Relaxed structures from a DFT study of these cases:
- the reaction O-H* + HfCl4 → O-HfCl3* + HCl at a full inhibitor layer of aniline (bound by aniline + OH* → C6H6N* + H2O; 2.3 per nm²), less one molecule per cell, on hydroxylated monoclinic ZrO2(-111), with 4.5 bridging OH per nm²
- HfCl4 adsorbed on a full inhibitor layer of aniline (bound by aniline + OH* → C6H6N* + H2O; 2.3 per nm²), less one molecule per cell, on hydroxylated monoclinic ZrO2(-111), with 4.5 bridging OH per nm²
- the reaction [C6H5N]H* + HfCl4 → [C6H5N]HfCl3* + HCl at a full inhibitor layer of aniline (bound by aniline + OH* → C6H6N* + H2O; 2.3 per nm²) on hydroxylated monoclinic ZrO2(-111), with 4.5 bridging OH per nm²
- the reaction [C6H5N]H* + HfCl4 → [C6H5N]HfCl3* + HCl at a full inhibitor layer of aniline (bound by aniline + OH* → C6H6N* + H2O; 2.3 per nm²), less one molecule per cell, on hydroxylated monoclinic ZrO2(-111), with 4.5 bridging OH per nm²
- the reaction O-H* + HfCl4 → O-HfCl3* + HCl at a full inhibitor layer of aniline (bound by aniline + OH* → C6H6N* + H2O; 2.3 per nm²) on hydroxylated monoclinic ZrO2(-111), with 4.5 bridging OH per nm²
- HfCl4 adsorbed on a full inhibitor layer of aniline (bound by aniline + OH* → C6H6N* + H2O; 2.3 per nm²) on hydroxylated monoclinic ZrO2(-111), with 4.5 bridging OH per nm²

They can include metastable forms and reference structures, such as a clean host or a free molecule. Learned potentials proposed many of the starting structures, and made any amorphous part.

A slab (C18H27N3O75Zr36), relaxed in r2SCAN+rVV10 with the first 45 atoms held:
159
Lattice="11.9703 0 0 -4.9808 11.1149 0 0 0 27.5" pbc="T T F"
H 0.136 2.003 6.001
H 6.455 5.707 6.001
H 0.808 9.414 6
H 7.439 2.711 6.131
H 1.79 6.416 6.131
H -3.862 10.115 6.135
O -0.314 2.757 6.399
O 6.005 6.461 6.4
O 0.357 10.167 6.4
O 7.946 3.331 6.665
O 2.297 7.037 6.664
O -3.355 10.739 6.665
O 10.665 0.424 7.316
O 5.014 4.129 7.315
O -0.636 7.834 7.316
O 4.149 0.677 7.63
O 8.146 0.699 7.563
Zr 9.684 2.355 7.648
O -1.501 4.382 7.631
O 2.496 4.404 7.561
Zr 4.033 6.059 7.648
O -3.155 8.109 7.562
O 4.819 8.087 7.63
Zr -1.617 9.764 7.647
Zr 3.741 2.632 8.046
Zr -1.91 6.337 8.046
Zr 4.411 10.042 8.046
Zr 6.226 0.108 8.101
Zr 0.575 3.813 8.1
Zr 6.894 7.518 8.101
O 1.751 2.014 8.175
O 8.07 5.719 8.178
O 2.42 9.424 8.178
Zr 0.501 0.4 8.405
Zr 6.821 4.106 8.405
Zr 1.17 7.811 8.405
O 5.89 2.14 8.743
O 0.24 5.845 8.743
O 6.559 9.55 8.743
O -0.659 2.231 9.026
O 5.661 5.936 9.027
O 0.01 9.641 9.027
O 8.57 3.07 9.241
O 2.919 6.775 9.241
O -2.731 10.48 9.241
O 3.797 3.017 9.99
O -1.853 6.727 9.99
O 4.464 10.432 9.989
O 6.681 0.18 10.311
O 1.029 3.883 10.308
O 7.348 7.592 10.309
O 0.25 0.32 10.538
O 6.568 4.023 10.541
O 0.92 7.73 10.54
Zr 5.552 2.033 10.865
Zr -0.103 5.74 10.867
Zr 6.214 9.448 10.871
O 4.915 7.878 11.05
O 4.25 0.466 11.055
Zr -0.26 2.325 11.13
O -1.404 4.175 11.051
Zr 6.062 6.035 11.135
Zr 0.413 9.736 11.132
Zr 8.617 3.544 11.263
Zr 2.969 7.244 11.265
Zr -2.681 10.949 11.262
O 9.75 1.742 11.417
O 4.102 5.439 11.421
O -1.545 9.147 11.42
Zr 8.442 0.165 11.599
Zr 2.785 3.867 11.589
Zr -2.864 7.575 11.592
O 1.809 1.86 11.895
O 8.125 5.574 11.889
O 2.476 9.273 11.899
O 7.302 1.983 12.076
O 1.652 5.687 12.064
O -3.995 9.397 12.062
O 4.544 2.937 12.465
O -1.105 6.649 12.469
O 5.212 10.369 12.461
O -0.188 2.806 13.137
O 6.132 6.516 13.144
O 0.474 10.206 13.152
O 8.936 3.638 13.45
O 3.306 7.33 13.463
O -2.35 11.037 13.462
O 8.126 0.06 13.736
O 2.473 3.762 13.719
O -3.171 7.471 13.721
Zr 1.541 1.759 14.038
Zr 7.857 5.471 14.036
Zr 2.217 9.163 14.041
O 0.239 0.214 14.292
O 6.547 3.906 14.293
O 0.913 7.616 14.298
Zr 7.712 2.074 14.369
Zr 4.556 3.316 14.444
Zr 2.073 5.772 14.362
Zr -3.595 9.48 14.361
Zr -1.096 7.006 14.46
O 6.39 8.895 14.488
Zr 5.217 10.718 14.468
O 5.747 1.473 14.591
Zr -1.244 3.595 14.629
O 0.082 5.199 14.557
Zr -0.577 10.979 14.646
Zr 5.086 7.298 14.66
O 9.775 1.672 14.953
O 4.134 5.34 14.958
O -1.53 9.058 14.985
O -2.35 5.405 15.149
O 3.967 9.115 15.142
O 3.301 1.708 15.153
O 0.418 2.673 15.716
O 6.752 6.37 15.686
O 1.092 10.056 15.732
H 0.921 3.298 16.253
H 1.635 10.589 16.324
H 6.632 5.781 16.446
N 7.718 2.529 16.515
N 1.987 5.889 16.513
N -3.776 9.676 16.51
H 11.535 0.657 16.64
H 0.321 7.958 16.598
H 5.134 1.992 16.744
H 8.657 2.679 16.87
H -3.193 8.94 16.899
H 2.726 5.351 16.956
C 6.151 10.862 17.073
C 5.434 2.903 17.241
C 0 7.106 17.189
C 6.984 9.722 17.165
C 6.807 3.235 17.264
C 0.867 5.996 17.311
H 9.26 0.657 17.593
C 4.89 10.879 17.677
H 3.462 3.295 17.949
H -1.751 8.102 17.895
C 6.491 8.628 17.907
C 4.497 3.623 17.973
C -1.15 7.202 17.968
H 7.113 7.743 17.993
C 7.18 4.324 18.084
H 8.228 4.607 18.134
C 0.517 5.01 18.255
H 1.174 4.156 18.396
C 4.411 9.778 18.371
C 5.234 8.659 18.49
C 4.877 4.708 18.751
C 6.233 5.033 18.81
H 3.426 9.789 18.821
C -1.497 6.203 18.868
C -0.645 5.11 19.008
H 4.884 7.79 19.038
H 4.146 5.266 19.323
H 6.56 5.858 19.436
H -2.389 6.29 19.476
H -0.882 4.328 19.722

A slab (C18Cl3H26HfN3O75Zr36), relaxed in r2SCAN+rVV10 with the first 45 atoms held:
162
Lattice="11.9703 0 0 -4.9808 11.1149 0 0 0 27.5" pbc="T T F"
H 0.136 2.003 6.001
H 6.455 5.707 6.001
H 0.808 9.414 6
H 7.439 2.711 6.131
H 1.79 6.416 6.131
H -3.862 10.115 6.135
O -0.314 2.757 6.399
O 6.005 6.461 6.4
O 0.357 10.167 6.4
O 7.946 3.331 6.665
O 2.297 7.037 6.664
O -3.355 10.739 6.665
O 10.665 0.424 7.316
O 5.014 4.129 7.315
O -0.636 7.834 7.316
O 4.149 0.677 7.63
O 8.146 0.699 7.563
Zr 9.684 2.355 7.648
O -1.501 4.382 7.631
O 2.496 4.404 7.561
Zr 4.033 6.059 7.648
O -3.155 8.109 7.562
O 4.819 8.087 7.63
Zr -1.617 9.764 7.647
Zr 3.741 2.632 8.046
Zr -1.91 6.337 8.046
Zr 4.411 10.042 8.046
Zr 6.226 0.108 8.101
Zr 0.575 3.813 8.1
Zr 6.894 7.518 8.101
O 1.751 2.014 8.175
O 8.07 5.719 8.178
O 2.42 9.424 8.178
Zr 0.501 0.4 8.405
Zr 6.821 4.106 8.405
Zr 1.17 7.811 8.405
O 5.89 2.14 8.743
O 0.24 5.845 8.743
O 6.559 9.55 8.743
O -0.659 2.231 9.026
O 5.661 5.936 9.027
O 0.01 9.641 9.027
O 8.57 3.07 9.241
O 2.919 6.775 9.241
O -2.731 10.48 9.241
O 3.81 3.023 10
O -1.849 6.726 9.982
O 4.463 10.434 9.981
O 6.68 0.207 10.332
O 1.028 3.896 10.305
O 7.353 7.598 10.302
O 0.237 0.313 10.543
O 6.567 4.017 10.545
O 0.908 7.724 10.543
Zr 6.214 9.443 10.849
Zr 5.545 2.045 10.881
Zr -0.087 5.735 10.853
O 4.248 0.468 11.032
O -1.412 4.173 11.017
O 4.91 7.868 11.012
Zr -0.283 2.344 11.142
Zr 6.054 6.04 11.131
Zr 0.403 9.745 11.159
Zr 8.623 3.554 11.261
Zr 2.964 7.246 11.266
Zr -2.674 10.956 11.256
O 9.737 1.735 11.416
O 4.112 5.433 11.427
O -1.543 9.138 11.43
Zr 8.428 0.158 11.593
Zr 2.794 3.874 11.602
Zr -2.866 7.563 11.569
O 1.794 1.883 11.821
O 8.113 5.575 11.882
O 2.458 9.273 11.866
O 7.304 2.011 12.139
O 1.65 5.675 12.068
O -3.99 9.394 12.074
O 5.167 10.277 12.428
O 4.552 2.908 12.516
O -1.121 6.6 12.453
O 6.156 6.574 13.135
O -0.219 2.846 13.175
O 0.473 10.243 13.194
O 8.971 3.675 13.447
O 3.3 7.326 13.428
O -2.31 11.055 13.432
O 8.082 0.041 13.7
O 2.481 3.756 13.727
O -3.168 7.5 13.681
Zr 1.454 1.769 13.912
Zr 7.853 5.501 14.038
Zr 2.233 9.145 14.017
O 0.209 0.174 14.063
O 0.881 7.588 14.184
Zr 7.76 2.097 14.326
Zr -3.581 9.517 14.267
O 6.577 3.907 14.362
Zr 2.046 5.778 14.38
Zr -1.099 7.018 14.408
Zr 5.229 10.675 14.397
Zr 4.558 3.332 14.51
O 6.489 8.891 14.631
O 9.822 1.546 14.708
Zr 5.077 7.286 14.663
O 5.777 1.544 14.809
Zr -1.332 3.598 14.786
O 0.092 5.184 14.759
O 4.189 5.352 14.847
Zr -0.535 10.965 14.78
O -1.598 9.06 15.022
O -2.348 5.493 15.09
O 4.009 9.09 15.08
O 3.186 1.63 15.159
O 6.742 6.364 15.704
O 1.202 10 15.657
O 0.676 2.411 15.796
N 8.881 3.107 16.268
H 6.652 5.742 16.442
N 2.317 6.398 16.418
H 0.098 7.936 16.371
H 1.214 9.692 16.57
N -3.623 10.613 16.569
H 11.098 0.96 16.725
H 9.16 2.215 16.672
H 3.115 5.881 16.774
Hf 2.056 1.634 16.969
H -2.898 10.01 16.955
C 7.115 10.218 17.14
C 5.994 11.065 17.098
H 6.425 3.025 17.306
Cl 3.705 3.517 17.255
C 8.375 3.926 17.326
C 0.328 7.495 17.333
Cl 4.15 0.134 17.488
C 1.51 6.744 17.484
H 8.903 0.219 17.621
C 4.772 10.656 17.638
H -1.749 4.989 17.656
C 6.963 8.957 17.731
C 7.057 3.778 17.767
H 7.805 8.271 17.758
C 9.188 4.868 17.964
C 5.738 8.557 18.245
C 4.63 9.399 18.204
H -1.35 8.431 18.266
C -0.468 7.822 18.425
H 3.678 9.075 18.606
H 5.653 7.57 18.688
C 6.563 4.549 18.815
C 1.846 6.345 18.795
H 2.744 5.755 18.944
C 8.694 5.637 19.009
Cl 1.164 1.915 19.136
H 5.544 4.399 19.15
C 7.38 5.485 19.438
H -2.618 6.344 19.499
C -0.123 7.411 19.705
C 1.044 6.668 19.875
H 7.006 6.075 20.265
H -0.736 7.678 20.556
H 1.333 6.335 20.865

A slab (C18H27N3O75Zr36), relaxed in r2SCAN+rVV10 with the first 45 atoms held:
159
Lattice="11.9703 0 0 -4.9808 11.1149 0 0 0 27.5" pbc="T T F"
H 0.136 2.003 6.001
H 6.455 5.707 6.001
H 0.808 9.414 6
H 7.439 2.711 6.131
H 1.79 6.416 6.131
H -3.862 10.115 6.135
O -0.314 2.757 6.399
O 6.005 6.461 6.4
O 0.357 10.167 6.4
O 7.946 3.331 6.665
O 2.297 7.037 6.664
O -3.355 10.739 6.665
O 10.665 0.424 7.316
O 5.014 4.129 7.315
O -0.636 7.834 7.316
O 4.149 0.677 7.63
O 8.146 0.699 7.563
Zr 9.684 2.355 7.648
O -1.501 4.382 7.631
O 2.496 4.404 7.561
Zr 4.033 6.059 7.648
O -3.155 8.109 7.562
O 4.819 8.087 7.63
Zr -1.617 9.764 7.647
Zr 3.741 2.632 8.046
Zr -1.91 6.337 8.046
Zr 4.411 10.042 8.046
Zr 6.226 0.108 8.101
Zr 0.575 3.813 8.1
Zr 6.894 7.518 8.101
O 1.751 2.014 8.175
O 8.07 5.719 8.178
O 2.42 9.424 8.178
Zr 0.501 0.4 8.405
Zr 6.821 4.106 8.405
Zr 1.17 7.811 8.405
O 5.89 2.14 8.743
O 0.24 5.845 8.743
O 6.559 9.55 8.743
O -0.659 2.231 9.026
O 5.661 5.936 9.027
O 0.01 9.641 9.027
O 8.57 3.07 9.241
O 2.919 6.775 9.241
O -2.731 10.48 9.241
O 3.794 3.022 9.991
O -1.852 6.728 9.989
O 4.467 10.432 9.99
O 6.677 0.181 10.308
O 1.032 3.885 10.31
O 7.349 7.589 10.307
O 0.25 0.321 10.54
O 6.569 4.024 10.537
O 0.918 7.727 10.541
Zr 5.544 2.037 10.87
Zr -0.098 5.738 10.867
Zr 6.218 9.445 10.866
O 4.243 0.468 11.048
O -1.402 4.173 11.044
Zr -0.257 2.33 11.133
Zr 6.062 6.027 11.126
O 4.916 7.88 11.056
Zr 0.411 9.739 11.131
Zr 8.62 3.541 11.263
Zr 2.965 7.245 11.265
Zr -2.684 10.952 11.269
O 9.756 1.739 11.426
O 4.102 5.443 11.419
O -1.547 9.147 11.429
Zr 8.435 0.167 11.59
Zr 2.79 3.868 11.603
Zr -2.865 7.573 11.59
O 1.802 1.865 11.904
O 8.131 5.566 11.893
O 2.476 9.277 11.891
O 7.305 1.987 12.06
O 1.652 5.685 12.077
O -4 9.394 12.068
O 4.539 2.945 12.469
O -1.111 6.64 12.463
O 5.222 10.363 12.465
O -0.181 2.828 13.145
O 6.137 6.507 13.132
O 0.49 10.241 13.136
O 8.955 3.632 13.463
O 3.283 7.338 13.45
O -2.363 11.04 13.463
O 8.127 0.061 13.716
O 2.481 3.764 13.741
O -3.177 7.469 13.721
Zr 7.867 5.463 14.04
Zr 2.207 9.177 14.039
Zr 1.542 1.768 14.054
O 0.238 0.205 14.345
O 6.556 3.923 14.27
O 0.889 7.62 14.266
Zr 7.712 2.074 14.362
Zr 2.054 5.779 14.383
Zr -1.095 7.03 14.443
Zr -3.589 9.473 14.37
Zr 5.224 10.724 14.448
O 5.73 1.496 14.53
Zr 4.551 3.304 14.472
Zr -1.242 3.576 14.648
O 0.097 5.189 14.583
Zr 5.071 7.284 14.608
O 6.406 8.89 14.552
Zr -0.564 11.005 14.643
O 9.776 1.643 14.964
O 4.132 5.37 14.957
O -1.527 9.064 14.956
O 3.973 9.113 15.144
O 3.299 1.69 15.156
O -2.346 5.425 15.157
O 0.409 2.677 15.709
O 6.738 6.386 15.719
O 1.098 10.09 15.687
H 7.271 6.992 16.25
H 0.291 2.059 16.445
N 7.613 2.328 16.503
H 5.893 4.359 16.548
N 2.117 6.351 16.495
H 1.008 9.531 16.473
N -3.632 9.754 16.535
H -0.483 5.901 16.69
H 5.721 9.335 16.781
H 8.284 1.697 16.932
H 3.056 6.426 16.872
H -2.691 9.841 16.907
C 5.555 3.478 17.084
C 6.445 2.388 17.229
C -0.16 6.805 17.193
C 6.066 10.249 17.242
C 1.229 7.067 17.255
C -4.518 10.518 17.261
H 3.684 4.368 17.641
C 4.342 3.515 17.773
H -2.135 7.32 17.836
C -1.08 7.566 17.905
H 4.102 10.794 17.882
C 5.156 11.059 17.916
C 0.881 0.509 18.032
H 1.94 0.746 18.069
C 6.056 1.359 18.11
C 1.637 8.104 18.125
H 6.712 0.503 18.23
H 2.697 8.318 18.223
C 10.564 1.052 18.637
C 3.976 2.486 18.628
C -0.036 1.308 18.701
C -0.661 8.614 18.716
C 4.852 1.414 18.795
C 0.708 8.851 18.838
H 9.857 1.686 19.158
H 3.041 2.528 19.171
H 0.324 2.158 19.272
H -1.378 9.203 19.274
H 4.588 0.604 19.468
H 1.062 9.635 19.499

A slab (C18Cl3H26HfN3O75Zr36), relaxed in r2SCAN+rVV10 with the first 45 atoms held:
162
Lattice="11.9703 0 0 -4.9808 11.1149 0 0 0 27.5" pbc="T T F"
H 0.136 2.003 6.001
H 6.455 5.707 6.001
H 0.808 9.414 6
H 7.439 2.711 6.131
H 1.79 6.416 6.131
H -3.862 10.115 6.135
O -0.314 2.757 6.399
O 6.005 6.461 6.4
O 0.357 10.167 6.4
O 7.946 3.331 6.665
O 2.297 7.037 6.664
O -3.355 10.739 6.665
O 10.665 0.424 7.316
O 5.014 4.129 7.315
O -0.636 7.834 7.316
O 4.149 0.677 7.63
O 8.146 0.699 7.563
Zr 9.684 2.355 7.648
O -1.501 4.382 7.631
O 2.496 4.404 7.561
Zr 4.033 6.059 7.648
O -3.155 8.109 7.562
O 4.819 8.087 7.63
Zr -1.617 9.764 7.647
Zr 3.741 2.632 8.046
Zr -1.91 6.337 8.046
Zr 4.411 10.042 8.046
Zr 6.226 0.108 8.101
Zr 0.575 3.813 8.1
Zr 6.894 7.518 8.101
O 1.751 2.014 8.175
O 8.07 5.719 8.178
O 2.42 9.424 8.178
Zr 0.501 0.4 8.405
Zr 6.821 4.106 8.405
Zr 1.17 7.811 8.405
O 5.89 2.14 8.743
O 0.24 5.845 8.743
O 6.559 9.55 8.743
O -0.659 2.231 9.026
O 5.661 5.936 9.027
O 0.01 9.641 9.027
O 8.57 3.07 9.241
O 2.919 6.775 9.241
O -2.731 10.48 9.241
O 3.796 3.017 9.985
O -1.862 6.72 9.985
O 4.467 10.433 9.998
O 6.684 0.187 10.315
O 1.021 3.877 10.305
O 7.35 7.583 10.309
O 0.247 0.324 10.541
O 6.573 4.018 10.539
O 0.919 7.734 10.541
Zr 5.548 2.034 10.869
Zr -0.102 5.738 10.853
Zr 6.218 9.445 10.871
O 4.238 0.474 11.043
O 4.918 7.877 11.04
O -1.397 4.163 11.086
Zr 6.06 6.023 11.12
Zr 0.407 9.749 11.132
Zr -0.26 2.33 11.156
Zr 8.624 3.525 11.274
Zr 2.968 7.246 11.255
Zr -2.69 10.951 11.264
O 9.753 1.727 11.415
O 4.104 5.44 11.4
O -1.552 9.151 11.418
Zr 8.45 0.16 11.611
Zr 2.79 3.868 11.582
Zr -2.874 7.586 11.588
O 1.793 1.871 11.901
O 8.137 5.544 11.904
O 2.484 9.287 11.888
O 7.307 1.984 12.082
O 1.644 5.674 12.052
O -4.006 9.404 12.065
O -1.119 6.646 12.431
O 4.547 2.965 12.451
O 5.241 10.337 12.499
O 6.148 6.528 13.122
O 0.496 10.266 13.128
O -0.253 2.716 13.214
O 3.29 7.285 13.397
O 8.97 3.579 13.531
O -2.375 11.043 13.465
O 2.476 3.768 13.712
O -3.2 7.487 13.706
O 8.197 0.099 13.758
Zr 1.534 1.751 14.043
Zr 7.869 5.463 14.03
Zr 2.188 9.156 14.003
O 0.906 7.601 14.196
O 6.555 3.92 14.312
Zr 2.079 5.783 14.338
O 0.227 0.189 14.446
Zr 7.653 2.062 14.379
Zr -1.091 7.049 14.391
Zr -3.567 9.492 14.422
O 5.71 1.488 14.454
Zr 4.534 3.309 14.451
Zr 5.245 10.637 14.514
O 0.102 5.203 14.575
Zr 5.069 7.25 14.612
Zr -1.205 3.665 14.742
O 6.421 8.892 14.694
Zr -0.582 11.003 14.661
O -1.446 9.031 14.821
O 4.136 5.36 14.94
O 3.964 9.02 15.012
O 3.306 1.72 15.126
O -2.344 5.483 15.098
O 9.736 1.68 15.297
O 1.108 10.057 15.643
O 0.537 2.712 15.67
O 6.744 6.356 15.716
H 7.256 6.996 16.225
H 0.982 3.144 16.404
N 2.154 6.395 16.43
H 1.078 9.531 16.457
N -3.24 9.737 16.509
N 7.405 2.108 16.556
H 5.994 4.375 16.741
H -0.453 6.028 16.659
H 3.093 6.42 16.813
H -2.422 9.185 16.752
C 6.152 2.259 17.133
C 5.481 3.497 17.118
H 1.208 1.105 17.177
C -0.092 6.902 17.186
C 1.299 7.129 17.221
Hf 9.172 1.712 17.317
Cl 4.752 10.477 17.29
Cl -1.573 3.826 17.485
C 5.499 1.169 17.74
C 4.219 3.626 17.71
H 3.736 4.595 17.718
C -3.881 10.155 17.688
H 6.025 0.225 17.793
C 0.881 0.399 17.928
H -2.018 7.353 17.988
C -0.966 7.618 17.995
C 1.759 8.132 18.103
H 2.823 8.338 18.159
C 4.241 1.308 18.304
C 3.588 2.539 18.292
H 7.842 8.179 18.505
C 7.694 9.242 18.675
H 3.763 0.452 18.767
H 2.614 2.645 18.754
C -0.501 8.617 18.841
C 0.874 8.855 18.893
C 0.286 0.832 19.106
H 0.134 1.894 19.276
H -1.187 9.165 19.475
Cl 8.58 1.701 19.625
H 1.267 9.611 19.564
C 7.106 9.677 19.856
C 6.888 11.031 20.078
H 6.806 8.95 20.602
H 11.393 0.255 20.99

A slab (C12Cl4H22HfN2O76Zr36), relaxed in r2SCAN+rVV10 with the first 45 atoms held:
153
Lattice="11.9703 0 0 -4.9808 11.1149 0 0 0 27.5" pbc="T T F"
H 0.136 2.003 6.001
H 6.455 5.707 6.001
H 0.808 9.414 6
H 7.439 2.711 6.131
H 1.79 6.416 6.131
H -3.862 10.115 6.135
O -0.314 2.757 6.399
O 6.005 6.461 6.4
O 0.357 10.167 6.4
O 7.946 3.331 6.665
O 2.297 7.037 6.664
O -3.355 10.739 6.665
O 10.665 0.424 7.316
O 5.014 4.129 7.315
O -0.636 7.834 7.316
O 4.149 0.677 7.63
O 8.146 0.699 7.563
Zr 9.684 2.355 7.648
O -1.501 4.382 7.631
O 2.496 4.404 7.561
Zr 4.033 6.059 7.648
O -3.155 8.109 7.562
O 4.819 8.087 7.63
Zr -1.617 9.764 7.647
Zr 3.741 2.632 8.046
Zr -1.91 6.337 8.046
Zr 4.411 10.042 8.046
Zr 6.226 0.108 8.101
Zr 0.575 3.813 8.1
Zr 6.894 7.518 8.101
O 1.751 2.014 8.175
O 8.07 5.719 8.178
O 2.42 9.424 8.178
Zr 0.501 0.4 8.405
Zr 6.821 4.106 8.405
Zr 1.17 7.811 8.405
O 5.89 2.14 8.743
O 0.24 5.845 8.743
O 6.559 9.55 8.743
O -0.659 2.231 9.026
O 5.661 5.936 9.027
O 0.01 9.641 9.027
O 8.57 3.07 9.241
O 2.919 6.775 9.241
O -2.731 10.48 9.241
O 3.809 3.033 9.982
O -1.86 6.713 9.98
O 4.465 10.426 10.002
O 6.695 0.192 10.33
O 1.017 3.889 10.299
O 7.352 7.597 10.316
O 0.24 0.316 10.543
O 6.57 4.011 10.541
O 0.92 7.741 10.544
Zr 5.556 2.034 10.863
Zr -0.095 5.741 10.85
Zr 6.209 9.446 10.873
O 4.246 0.476 11.002
O 4.91 7.876 11.017
Zr -0.267 2.33 11.148
O -1.403 4.16 11.077
Zr 6.056 6.028 11.123
Zr 0.399 9.756 11.169
Zr -2.678 10.972 11.237
Zr 8.626 3.521 11.277
Zr 2.963 7.259 11.271
O 9.743 1.717 11.42
O 4.112 5.446 11.431
O -1.558 9.149 11.397
Zr 8.443 0.145 11.625
Zr 2.784 3.881 11.567
Zr -2.863 7.576 11.577
O 1.795 1.898 11.847
O 8.124 5.537 11.889
O 2.464 9.286 11.926
O 1.655 5.69 12.04
O 7.295 1.983 12.129
O -3.992 9.41 12.093
O -1.124 6.629 12.422
O 4.542 2.923 12.455
O 5.21 10.294 12.502
O 6.144 6.583 13.116
O -0.247 2.713 13.195
O 0.461 10.273 13.173
O 3.312 7.323 13.445
O -2.329 11.09 13.361
O 8.975 3.573 13.531
O 2.481 3.783 13.683
O -3.225 7.453 13.678
O 8.185 0.108 13.768
Zr 1.559 1.753 13.988
Zr 7.867 5.486 14.013
Zr 2.158 9.179 14.062
O 0.225 0.188 14.235
O 6.536 3.924 14.242
O 0.911 7.58 14.191
Zr -3.556 9.514 14.283
Zr 7.632 2.082 14.366
Zr 4.541 3.331 14.421
Zr 2.085 5.785 14.36
Zr -1.094 7.018 14.389
O 0.102 5.16 14.526
Zr 5.259 10.66 14.515
Zr 5.08 7.286 14.635
O 5.749 1.501 14.689
Zr -1.184 3.647 14.735
O 6.471 8.911 14.703
O -1.5 8.977 14.661
Zr -0.704 10.967 14.752
O 4.149 5.355 14.967
O 3.314 1.772 15.11
O -2.356 5.449 15.106
O 3.972 9.097 15.122
O 9.622 1.625 15.358
O 0.529 2.585 15.63
O 6.739 6.361 15.668
O 0.971 9.971 15.664
O -2.677 10.542 15.983
H 6.529 5.737 16.38
H 1.81 0.109 16.452
H 0.878 2.901 16.466
H 8.343 3.766 16.526
H -0.566 6.088 16.529
N 2.083 6.278 16.453
H 1.393 10.183 16.513
N 7.734 2.951 16.644
H 5.305 1.827 16.92
H 2.983 6.161 16.909
C -0.174 6.948 17.062
C 1.223 7.023 17.238
Cl 5.946 10.843 17.218
C 5.387 2.797 17.384
C 6.627 3.449 17.372
Cl -1.334 3.789 17.421
Hf 9.332 1.612 17.455
H -2.119 7.651 17.628
C -1.049 7.753 17.783
Cl 7.521 0.126 17.882
H 3.347 2.831 18.025
C 4.294 3.361 18.036
C 6.745 4.647 18.095
H 7.715 5.134 18.154
C 1.69 7.896 18.235
H 2.758 7.972 18.413
C 4.408 4.574 18.704
C 5.648 5.202 18.745
C -0.562 8.65 18.722
C 0.81 8.683 18.964
H 3.553 5.006 19.21
H 5.771 6.129 19.293
H -1.237 9.279 19.287
H 1.205 9.347 19.723
Cl 9.642 1.883 19.796
